Relaxed structures from a DFT study of an O vacancy near the interface of amorphous Al2O3 on amorphous In3GaZn2O8

They can include metastable forms and reference structures, such as a clean host or a free molecule. Learned potentials proposed many of the starting structures, and made any amorphous part.

A periodic cell (Al104Ga20In60O315Zn40, charge +1, net moment 1 μB), relaxed in HSE06:
539
Lattice="11 11 0 -11 11 0 0 0 26.1985" pbc="T T T"
O -3.479 9.467 0.235
O 0.308 10.064 0.188
O 0.32 21.06 0.224
O 7.524 9.461 0.259
In -2.745 3.493 0.396
In -2.745 14.524 0.361
In 2.573 3.766 0.644
O -5.456 7.17 0.629
O 5.545 7.178 0.606
In 2.568 14.774 0.632
Zn 3.566 11.365 0.733
Zn -4.085 11.221 0.825
Zn 6.869 11.208 0.786
Zn -7.41 11.348 0.778
O -1.791 5.159 1.032
Ga -5.264 5.284 1.048
In 3.471 7.459 1.049
O -1.768 16.176 1.026
Ga -5.259 16.295 1.037
O 1.316 7.718 1.129
In -1.635 9.104 1.062
O -5.018 14.207 1.14
In 3.476 18.47 1.102
In -1.636 20.081 1.095
O 5.975 14.182 1.159
O 1.315 18.706 1.151
O 3.866 5.229 1.4
In 0.057 6.038 1.367
O 3.864 16.222 1.421
In 0.089 17.015 1.417
Zn 0.064 2.452 1.598
Zn 0.043 13.456 1.585
O -1.799 2.238 1.728
O 3.245 9.693 1.691
O -1.823 13.279 1.717
O -7.735 9.678 1.753
Zn 1.313 9.72 1.925
O -7.699 13.052 1.918
O 3.285 13.053 1.899
Zn -9.669 9.681 1.955
O 1.058 3.995 2.267
O 1.04 14.998 2.271
O -1.594 7.504 2.388
O 5.825 11.097 2.443
O -1.571 18.495 2.441
O -2.191 10.531 2.547
O -5.164 11.147 2.451
O 0.838 11.81 2.538
O 8.84 10.474 2.625
O -10.129 11.824 2.554
Zn -2.561 5.721 2.726
Zn -2.553 16.725 2.713
O -4.506 5.647 2.779
In 5.322 13.111 2.785
In -5.651 13.156 2.781
O -4.494 16.67 2.77
O 3.935 7.286 3.1
O -7.08 7.279 3.161
Zn 4.148 5.206 3.406
Ga -0.715 11.132 3.444
Ga 10.353 11.112 3.436
Ga 2.316 12.548 3.437
Zn 4.13 16.182 3.413
In 4.3 9.498 3.472
Ga -8.654 12.564 3.471
Zn -2.135 13.738 3.542
Zn -2.128 2.692 3.557
O 0.511 6.509 3.563
In -6.752 9.466 3.588
O 0.181 9.462 3.587
O 0.559 17.52 3.623
O 0.239 20.455 3.637
O 7.139 12.955 3.927
O -1.571 4.483 4.013
O -3.849 12.989 3.956
O -1.578 15.518 4.029
Zn 2.262 7.119 4.1
Ga -0.842 7.755 4.091
Ga -0.823 18.731 4.148
O -4.882 8.948 4.215
O 6.11 8.932 4.228
In -3.764 10.718 4.156
In 7.268 10.687 4.165
O 3.514 11.377 4.246
O -6.288 14.534 4.197
O 4.692 14.49 4.232
In 0.65 4.462 4.294
O -7.496 11.368 4.299
In 0.639 15.46 4.311
Zn 2.311 18.118 4.294
O -1.013 1.405 4.633
In -4.6 6.92 4.585
In 6.441 6.913 4.602
O -0.975 12.483 4.617
O 2.673 5.339 4.834
O 2.671 16.281 4.82
O 1.758 2.61 4.873
O 1.763 13.585 4.853
O -2.478 7.149 4.991
O 2.839 8.736 5.027
O -2.479 18.152 5.062
O -8.072 8.721 5.233
Zn 1.102 9.549 5.322
Zn 1.165 20.499 5.393
O -2.202 10.177 5.591
In -4.686 13.899 5.633
In 6.324 13.887 5.6
O -4.154 5.002 5.676
O -4.172 16.017 5.713
O 8.626 10.146 5.826
O -0.173 8.133 5.88
O 6.24 11.489 5.91
O -0.185 19.113 5.909
In -2.045 5.014 6.028
Zn -6.685 11.543 6.046
O -4.66 11.52 5.994
Zn 4.259 11.501 6.02
In 3.178 14.844 6.129
In -2.054 16.003 6.065
In 3.145 3.91 6.178
O 0.097 4.908 6.253
O -5.817 6.963 6.305
O 0.084 15.861 6.282
O 5.209 7.001 6.353
Zn 1.168 1.635 6.531
In 9.229 12.009 6.545
In -1.879 12.053 6.483
Zn 1.148 12.613 6.483
O -6.478 13.423 6.618
O -2.876 2.94 6.703
O 4.568 13.36 6.687
In 3.713 8.22 6.828
In -2.154 8.43 6.83
O 1.316 10.657 6.841
O -2.867 13.963 6.759
O -9.961 10.695 6.861
Zn 0.357 6.615 7.038
In -2.123 19.371 6.986
In -7.117 8.284 7.126
Zn 0.381 17.576 7.063
Zn -5.131 5.465 7.319
Zn -5.124 16.48 7.367
O -0.407 2.142 7.486
O 4.284 10.099 7.488
O -1.667 6.46 7.614
O -6.721 10.325 7.6
O -0.37 12.852 7.571
O 2.134 2.88 7.719
O 2.103 13.896 7.661
O -1.667 17.389 7.668
In 6.524 10.674 7.793
O 1.796 18.774 7.842
O 1.862 7.795 7.868
O -3.839 8.778 7.995
In -4.603 10.786 8.007
O 4.205 4.748 8.128
O 4.205 15.702 8.095
O 7.183 8.774 8.246
Ga 0.95 9.519 8.202
Ga 0.907 20.466 8.207
O -2.671 11.554 8.398
O 8.263 11.712 8.423
In -7.01 13.577 8.71
In 3.926 13.566 8.692
O -0.774 9.153 8.776
In 8.011 13.867 8.802
O -0.813 20.051 8.765
O -4.12 4.739 8.893
O -5.065 12.732 8.92
In -3.225 13.778 8.869
O -4.137 15.802 8.959
In 0.407 3.022 9.128
In 0.375 13.965 9.108
Zn -2.357 5.669 9.246
O -6.668 8.083 9.234
O 5.47 11.956 9.17
Zn -2.331 16.6 9.314
In 3.921 10.493 9.577
O -1.429 3.988 9.693
O -1.54 14.817 9.698
O -9.205 9.678 9.811
O 1.874 9.675 9.82
Zn 2.318 18.497 9.795
Zn 2.184 7.618 9.887
In -4.49 8.202 9.89
In -7.099 10.159 9.881
O 2.883 12.236 9.935
O -7.824 12.115 9.973
In 4.95 5.162 10.117
In 4.816 16.192 10.062
O -4.977 10.226 10.184
In -1.796 11.1 10.194
O -0.283 1.319 10.319
In 6.812 8.375 10.316
O 4.68 8.758 10.284
O 1.831 3.762 10.386
O -2.522 7.26 10.395
Ga -0.87 8.095 10.353
In 9.05 11.124 10.372
O 1.778 14.792 10.365
Ga -0.743 19.087 10.401
O -0.214 12.35 10.452
O -2.364 18.165 10.516
O 4.591 14.212 10.639
O 0.608 17.899 10.627
O 0.5 6.95 10.658
Zn -9.624 11.428 10.659
O -6.377 14.229 10.732
Zn 1.353 11.339 10.828
O 7.862 13.037 10.765
O 3.228 6.356 10.896
Zn -5.049 12.636 10.943
O -3.059 12.688 10.896
O 7.311 10.266 10.999
Zn 5.959 12.772 10.956
O -4.996 6.521 11.088
O 3.239 17.291 11.057
O 6.079 6.495 11.216
O -1.148 9.559 11.522
Ga -8.037 13.757 11.549
Ga 2.887 13.751 11.505
O -0.884 20.536 11.573
In 1.456 5.338 11.829
In -1.775 3.085 11.866
In -1.711 13.91 11.87
In 1.428 16.328 11.864
O -7.297 9.531 12.017
In 4.45 7.577 12.137
Zn -3.163 6.471 12.153
Zn -3.057 17.302 12.203
In -6.53 7.482 12.292
O -8.985 12.329 12.275
O -0.125 4.038 12.423
O 2.084 12.296 12.366
O -0.145 15.019 12.459
O -3.059 4.614 12.621
O -3.005 15.46 12.643
O -4.781 8.538 12.705
Zn 6.261 10.503 12.696
O -5.683 12.21 12.707
O 5.388 12.205 12.701
O 2.935 4.138 12.792
O 6.099 8.599 12.791
Zn -5.513 10.323 12.821
O 2.916 15.076 12.795
O -1.035 1.449 13.275
Ga -1.079 9.003 13.323
Ga -1.044 19.967 13.321
O -0.968 12.42 13.352
O -2.318 7.63 13.498
O -2.335 18.622 13.487
Ga 0.789 1.44 13.597
In 2.469 9.499 13.639
In -8.558 9.438 13.666
Ga 0.848 12.438 13.683
O 0.604 8.405 13.756
O 0.638 19.351 13.79
O 3.43 7.561 13.911
O 0.922 5.69 13.996
O 3.417 18.527 14.014
O 0.929 16.65 14.052
Al -0.026 4.249 14.153
Ga -5.104 13.02 14.225
Ga 5.885 13.075 14.219
O 5.663 14.912 14.233
Al -0.032 15.215 14.189
Al -3.484 4.241 14.289
Zn 3.864 4.476 14.345
O -5.311 14.865 14.254
Al -3.47 15.171 14.318
Zn 3.81 15.457 14.37
O -3.303 13.382 14.519
O 7.694 13.447 14.476
In -3.886 8.512 14.607
In 7.098 8.458 14.611
O 1.294 10.946 14.63
O -9.667 10.966 14.562
O 0.936 2.891 14.716
O -4.666 10.447 14.692
O 6.601 10.508 14.682
O -1.596 9.944 14.849
O 9.479 9.947 14.835
O 0.953 13.892 14.784
Al 0.735 7.103 14.942
O -1.548 4.524 15.009
Al 0.751 18.069 14.991
O -1.541 15.474 15.087
In 9.111 12.076 15.204
In -1.85 12.076 15.254
O -3.724 5.707 15.37
O -3.714 16.683 15.366
O -7.95 9.384 15.727
O 3.057 9.367 15.716
Al 3.637 7.636 15.812
O 4.05 5.777 15.864
O -0.802 7.254 15.864
Al -7.366 7.634 15.863
O 5.615 7.673 15.946
O -5.764 12.562 15.944
O 5.269 12.557 15.932
O 4.041 16.763 15.904
O -0.806 18.243 15.871
Al -2.03 5.967 15.96
O -5.387 7.677 15.954
Al -2.032 16.958 15.985
O 1.931 6.884 16.186
O 3.01 3.533 16.268
Al -1.241 8.958 16.318
Al -9.191 10.533 16.267
Al 1.825 10.509 16.294
Al -4.859 11.059 16.31
Al 6.214 11.069 16.289
O 3.021 14.522 16.299
O 1.925 17.881 16.253
Al -1.232 19.964 16.307
Al -5.243 5.85 16.397
Al 5.76 5.848 16.393
Al 1.211 2.649 16.476
O -2.931 8.466 16.631
O 8.078 8.465 16.62
Al 1.232 13.642 16.552
O -0.626 2.082 16.656
Al 2.377 5.198 16.682
O -0.609 13.062 16.721
Al 2.39 16.19 16.712
O -3.181 11.399 16.811
O 7.869 11.413 16.837
O 2.068 12.136 16.895
O -8.967 12.154 16.886
O 0.288 20.718 16.947
O 0.651 4.317 17.036
O 0.281 9.709 16.954
Al -6.471 13.87 16.954
Al 4.549 13.856 16.963
O 0.652 15.326 17.06
O -5.278 15.187 17.227
O 5.736 15.177 17.22
Al -1.232 3.575 17.405
O -5.509 9.846 17.409
O 5.51 9.852 17.361
Al -1.227 14.59 17.396
O -2.113 5.159 17.533
Al -4.475 8.272 17.5
Al 6.536 8.275 17.492
O -2.116 16.17 17.566
O -2.968 13.897 17.834
O -7.153 7.761 17.873
O 3.856 7.756 17.856
O 8.034 13.897 17.855
O -4.391 6.407 17.972
O -4.387 17.413 17.963
Al -3.743 4.47 18.118
Al -3.748 15.465 18.122
O -8.417 10.278 18.223
O 2.588 10.254 18.219
Al -6.928 9.415 18.348
Al 4.094 9.413 18.317
O 2.538 5.321 18.436
Al -3.099 12.242 18.354
Al 7.916 12.248 18.38
O -6.81 13.047 18.455
O 4.205 13.033 18.461
O 2.545 16.311 18.464
Al 0.825 9.624 18.684
Al 2.54 12.136 18.716
Al -8.47 12.15 18.713
Al 0.827 20.636 18.68
O 1.422 2.588 18.831
O 1.422 13.584 18.792
Al 2.704 6.978 18.941
Al 2.692 17.976 18.95
Al 1.097 4.388 19.07
Al 1.091 15.389 19.078
O -0.806 3.507 19.189
O 1.316 8.006 19.168
O 6.796 8.559 19.246
O -4.549 11.632 19.175
O 6.46 11.623 19.179
O -0.806 14.51 19.19
O 1.317 19.019 19.175
O -4.204 8.553 19.257
O -0.858 9.105 19.284
O -0.856 20.114 19.283
O -1.684 11.899 19.367
O 9.326 11.913 19.394
O 0.027 5.766 19.451
Al -0.124 12.865 19.524
O 0.029 16.774 19.462
Al -0.115 1.873 19.56
O -10.226 11.22 19.575
O 0.778 11.22 19.554
Al -3.807 6.823 19.699
Al -3.805 17.828 19.691
O -3.523 4.771 19.876
Al -0.353 7.451 19.908
O -3.528 15.769 19.875
Al -1.582 16.064 19.948
Al -0.352 18.461 19.915
Al -1.581 5.057 19.953
O -2.093 6.825 20.027
Al -5.948 12.575 19.965
Al 5.061 12.568 19.975
O -2.094 17.832 20.027
O -6.493 9.396 20.144
O 4.514 9.397 20.125
Al -4.649 10.021 20.287
Al 6.36 10.022 20.289
Al -1.545 10.369 20.258
Al 9.472 10.376 20.27
O -7.663 11.912 20.404
O 3.335 11.906 20.404
O 3.419 6.803 20.542
O 3.415 17.805 20.549
O 1.825 4.339 20.903
O -5.086 6.426 20.889
O 5.914 6.428 20.877
O 1.824 15.33 20.896
O -5.125 13.876 20.965
O 5.887 13.87 20.972
O -3.055 10.231 21.064
O 7.955 10.231 21.064
O 0.429 1.918 21.296
Al -6.201 7.8 21.294
Al 4.805 7.805 21.277
O 0.425 12.92 21.264
Al -4.891 15.676 21.32
Al 6.113 15.671 21.326
O -5.452 11.405 21.394
O 5.549 11.401 21.396
O 2.05 9.847 21.549
Al -7.226 10.519 21.482
Al 3.768 10.504 21.473
Al -10.067 11.204 21.471
Al 0.924 11.207 21.453
O -1.191 4.653 21.635
Al 2.922 5.527 21.642
O 0.122 7.446 21.624
O -8.937 9.849 21.569
O -1.204 15.662 21.637
Al 2.918 16.521 21.639
O 0.124 18.456 21.629
O -0.618 10.423 21.732
O 10.391 10.424 21.75
O -4.872 8.83 21.972
O 6.137 8.831 21.961
Al 1.361 3.122 22.086
Al 1.348 14.117 22.077
O 4.334 4.604 22.226
O 4.335 15.602 22.221
Al -4.537 12.728 22.287
Al 6.48 12.72 22.297
Al 1.668 8.172 22.38
Al 1.671 19.168 22.394
Al 0.085 5.772 22.517
Al 0.079 16.777 22.52
O -7.407 8.272 22.59
O 3.598 8.296 22.565
Al -3.475 9.594 22.648
Al 7.532 9.599 22.648
O -2.873 13.293 22.687
O 8.139 13.307 22.698
O -3.848 4.863 22.842
O 1.861 6.33 22.799
O -3.85 15.863 22.831
O 1.856 17.318 22.797
Al -2.206 4.106 22.981
O -8.266 13.424 23.018
O 2.73 13.429 23.005
Al -2.222 15.08 22.963
O 0.618 4.067 23.328
O -7.044 10.932 23.297
O 3.943 10.932 23.288
O 0.61 15.061 23.319
Al -0.588 10.002 23.42
O 0.971 11.429 23.425
Al -0.578 21.009 23.44
O -2.061 8.904 23.465
O -10.016 11.418 23.452
Al -6.886 14.412 23.518
Al 4.112 14.41 23.512
O -2.056 19.919 23.475
O -3.983 11.092 23.586
O 7.014 11.101 23.573
O -5.444 13.394 23.692
O 5.552 13.39 23.691
O -1.209 5.897 23.764
O -1.181 16.917 23.783
O 0.702 8.814 23.853
Al -8.382 11.864 23.886
Al 2.605 11.87 23.861
O 0.705 19.807 23.873
O -6.033 6.441 24.127
O 4.978 6.466 24.095
Al -4.49 5.756 24.247
Al -6.904 7.905 24.217
Al 4.106 7.929 24.191
Al -2.547 12.445 24.238
Al -4.481 16.774 24.231
Al -5.617 10.805 24.346
Al 5.38 10.825 24.324
Al 8.493 12.483 24.252
Al -1.795 7.384 24.408
Al -1.781 18.399 24.415
O -1.685 3.368 24.606
O -1.216 11.315 24.552
O 9.798 11.323 24.576
O -1.699 14.386 24.591
O -3.485 7.11 24.844
O -5.662 9.102 24.814
O 5.345 9.121 24.804
O -3.479 18.128 24.827
Al 0.033 14.856 24.943
Al 0.049 3.834 24.951
O 2.776 8.056 25.326
Al 0.48 11.611 25.333
O -7.015 14.391 25.302
O 3.983 14.395 25.297
Al 0.501 0.595 25.362
O 2.777 19.049 25.362
O 2.297 11.631 25.535
O -4.437 4.602 25.594
Al 0.974 8.414 25.608
O -8.68 11.608 25.562
Al -5.343 13.578 25.596
Al 5.662 13.599 25.593
O -4.425 15.635 25.585
Al 0.974 19.407 25.632
O -3.572 12.788 25.656
O 7.429 12.786 25.656
O 0.43 2.32 25.847
O -0.781 7.764 25.798
Al -4.502 8.205 25.811
Al 6.504 8.215 25.796
O -5.837 11.759 25.833
O 5.16 11.766 25.823
O 0.398 13.328 25.835
O -0.788 18.782 25.818
O 0.987 4.93 25.971
O 0.991 15.931 25.971
